Relaxed structures: In0.6875Al0.3125P/In0.125Al0.875As on In0.375Al0.625P(001)

Each layer is strained to the substrate's lattice, and an alloy is one quasirandom cell.

Bulk In0.6875Al0.3125P, strained in its (001) plane (5 Al, 11 In and 16 P atoms), relaxed in r2SCAN+rVV10:
32
Lattice="7.9507 0 0 0 7.9507 0 0 0 11.7635" pbc="T T T"
In 3.99 3.995 0.648
In 7.937 3.997 0.65
Al 3.99 7.931 0.657
In 7.936 7.928 0.651
P 2.097 7.95 2.082
P 5.852 7.939 2.106
P 1.989 3.974 2.156
P 5.963 3.982 2.181
In 2.025 1.978 3.677
In 5.926 1.977 3.681
In 2.028 5.971 3.672
In 5.928 5.971 3.677
P 7.945 5.976 5.15
P 0 1.976 5.175
P 3.976 2.087 5.291
P 3.987 5.863 5.267
Al 3.992 3.991 6.703
In 7.929 3.991 6.703
In 3.996 7.937 6.695
In 7.926 7.937 6.7
P 2.096 4.076 8.114
P 5.849 3.976 8.204
P 1.987 7.851 8.182
P 5.959 0.003 8.273
In 2.024 1.996 9.558
Al 5.927 1.991 9.562
Al 2.021 5.959 9.555
Al 5.931 5.962 9.558
P 0.002 5.95 10.818
P 7.851 1.999 10.909
P 3.975 6.061 10.935
P 4.077 1.889 11.026

Bulk In0.125Al0.875As, strained in its (001) plane (In0.125Al0.875As), relaxed in r2SCAN+rVV10:
{"group": "C2", "cell": {"a": 11.244, "b": 11.244, "c": 11.615, "beta": 90.0}, "sites": [["Al", "4c", 0.1231, 0.3748, 0.873], ["Al", "4c", 0.1233, 0.3753, 0.377], ["Al", "4c", 0.1245, 0.6229, 0.6228], ["Al", "4c", 0.1246, 0.127, 0.1273], ["Al", "4c", 0.1253, 0.127, 0.623], ["Al", "4c", 0.1256, 0.6229, 0.1269], ["Al", "4c", 0.1269, 0.8746, 0.377], ["As", "2a", 0, 0.25, 0], ["As", "2a", 0, 0.7378, 0], ["As", "2b", 0, 0.2515, 0.5], ["As", "2b", 0, 0.7498, 0.5], ["As", "4c", 0.0009, 0.4993, 0.2518], ["As", "4c", 0.006, 0.0061, 0.2577], ["As", "4c", 0.2434, 0.2443, 0.2595], ["As", "4c", 0.2441, 0.5064, 0.9922], ["As", "4c", 0.2493, 0.4994, 0.4982], ["As", "4c", 0.2499, 0.2498, 0.7499], ["In", "4c", 0.1271, 0.8757, 0.8729]]}

A superlattice of the two layers (26 Al, 24 As, 22 In and 24 P atoms), relaxed in r2SCAN:
96
Lattice="7.9507 0 0 0 7.9507 0 0 0 35.0715" pbc="T T T"
In 0.024 4.002 0.683
In 3.955 3.998 0.716
In 0.021 7.927 0.73
Al 3.955 7.929 0.716
P 5.849 0.007 2.12
P 1.98 3.995 2.241
P 5.974 3.965 2.181
P 2.105 7.929 2.176
In 2.025 1.982 3.727
In 5.928 1.982 3.712
In 5.929 5.966 3.673
In 2.028 5.969 3.764
P 7.946 1.977 5.207
P 7.92 5.977 5.184
P 3.983 2.09 5.323
P 4.016 5.86 5.3
Al 3.999 3.991 6.728
In 7.922 3.991 6.727
In 4.003 7.938 6.717
In 7.919 7.939 6.725
P 2.096 4.078 8.124
P 5.848 3.974 8.223
P 1.987 7.85 8.192
P 5.959 0.004 8.292
In 2.023 1.997 9.564
Al 5.929 1.992 9.566
Al 2.02 5.959 9.558
Al 5.932 5.961 9.562
P 0 5.94 10.814
P 7.847 2.01 10.906
P 3.977 6.067 10.926
P 4.083 1.883 11.019
In 3.999 3.996 12.379
In 7.923 3.999 12.421
Al 3.998 7.931 12.411
In 7.926 7.928 12.383
P 2.083 0.007 13.795
P 2.006 3.964 13.877
P 5.939 3.995 13.945
P 5.864 7.928 13.859
In 2.027 1.972 15.392
In 5.922 1.972 15.416
In 2.026 5.975 15.354
In 5.92 5.978 15.456
P 0.008 2.065 16.895
P 0.036 5.885 16.875
P 3.964 1.977 17.025
P 3.93 5.972 17.007
Al 0.029 3.987 18.258
Al 3.948 3.986 18.305
In 0.032 7.94 18.318
Al 3.944 7.939 18.32
As 5.977 4.077 19.651
As 1.976 3.971 19.763
As 5.866 7.852 19.767
As 2.087 0.004 19.879
Al 1.998 2.012 21.237
In 5.955 2.019 21.217
Al 1.998 5.938 21.232
Al 5.954 5.935 21.22
As 7.948 5.958 22.646
As 0.092 1.988 22.735
As 3.98 5.946 22.662
As 3.883 1.995 22.752
Al 0.012 3.992 24.106
Al 3.966 3.99 24.106
Al 0.011 7.93 24.106
Al 3.965 7.929 24.108
As 1.999 3.986 25.518
As 5.955 3.975 25.501
As 1.986 7.939 25.543
As 5.965 7.948 25.525
Al 2.002 2.003 26.937
Al 5.95 2.003 26.938
Al 2 5.947 26.938
Al 5.948 5.947 26.937
As 0.002 2.095 28.321
As 0.008 5.855 28.302
As 3.974 1.991 28.389
As 3.964 5.959 28.37
Al 0.02 3.988 29.847
Al 3.962 3.988 29.811
In 0.024 7.94 29.812
Al 3.958 7.939 29.794
As 5.948 4.071 31.213
As 2.099 0.003 31.347
As 2.012 3.977 31.297
As 5.859 7.855 31.262
Al 2.031 1.99 32.743
Al 2.026 5.964 32.745
Al 5.925 5.961 32.747
In 5.922 1.992 32.758
As 0 5.977 34.086
As 0.107 1.977 34.183
As 3.975 6.051 34.216
As 3.866 1.899 34.312
